Relaxed surfaces of Al2GeO5 (Pnnm)

Miller indices refer to the conventional cell with roughly a = 7.9 Å, b = 8.0 Å, c = 5.7 Å. A slab's termination, or an adsorbate's site, needn't be the most stable one. Unless it was free, the lattice is the bulk crystal's, which may come from another functional.

A (110) slab (16 Al, 8 Ge and 40 O atoms), relaxed in r2SCAN:
64
Lattice="5.6642 0 0 0 11.3016 0 0 0 26.9093" pbc="T T F"
O 1.418 0.321 7.121
O 4.246 0.321 7.121
O 0 9.153 7.814
Ge 0 10.919 7.758
Al 2.832 0.881 7.913
O 2.832 2.569 8.538
Al 0 8.438 9.373
O 0 0.09 9.553
O 2.832 0.215 9.599
O 0 6.698 9.962
Ge 2.832 2.614 10.248
O 2.832 6.712 10.17
O 1.385 9.217 10.188
O 4.279 9.217 10.188
O 2.832 4.401 10.63
Ge 2.832 8.418 10.644
Al 1.383 5.606 10.676
Al 4.281 5.606 10.676
Al 1.432 11.212 10.695
Al 4.232 11.212 10.695
O 0 4.412 10.915
O 1.425 1.934 11.133
O 4.24 1.934 11.133
Al 0 2.758 11.87
O 0 10.799 11.895
O 2.832 10.853 11.95
O 2.832 8.339 12.368
O 1.421 6.129 12.504
O 4.244 6.129 12.504
Ge 0 5.494 13.342
O 0 3.785 13.402
Al 2.832 9.851 13.433
O 0 1.622 13.507
Al 2.832 6.857 13.477
Ge 0 11.214 13.567
O 1.421 10.579 14.406
O 4.244 10.579 14.406
O 2.832 8.369 14.541
Al 0 2.649 15.039
O 0 5.91 15.015
O 2.832 5.855 14.959
O 1.425 3.472 15.777
O 4.24 3.472 15.777
O 0 0.995 15.994
Al 1.432 5.496 16.214
Al 4.232 5.496 16.214
Al 1.383 11.102 16.233
Al 4.281 11.102 16.233
O 2.832 1.006 16.279
Ge 2.832 8.29 16.265
Ge 2.832 2.792 16.661
O 1.385 7.491 16.721
O 4.279 7.491 16.721
O 2.832 9.996 16.739
O 0 10.01 16.947
O 2.832 5.191 17.311
O 0 5.316 17.356
Al 0 8.27 17.536
O 2.832 2.838 18.371
Al 2.832 4.525 18.996
O 0 7.556 19.095
Ge 0 5.789 19.151
O 1.418 5.085 19.789
O 4.246 5.085 19.789
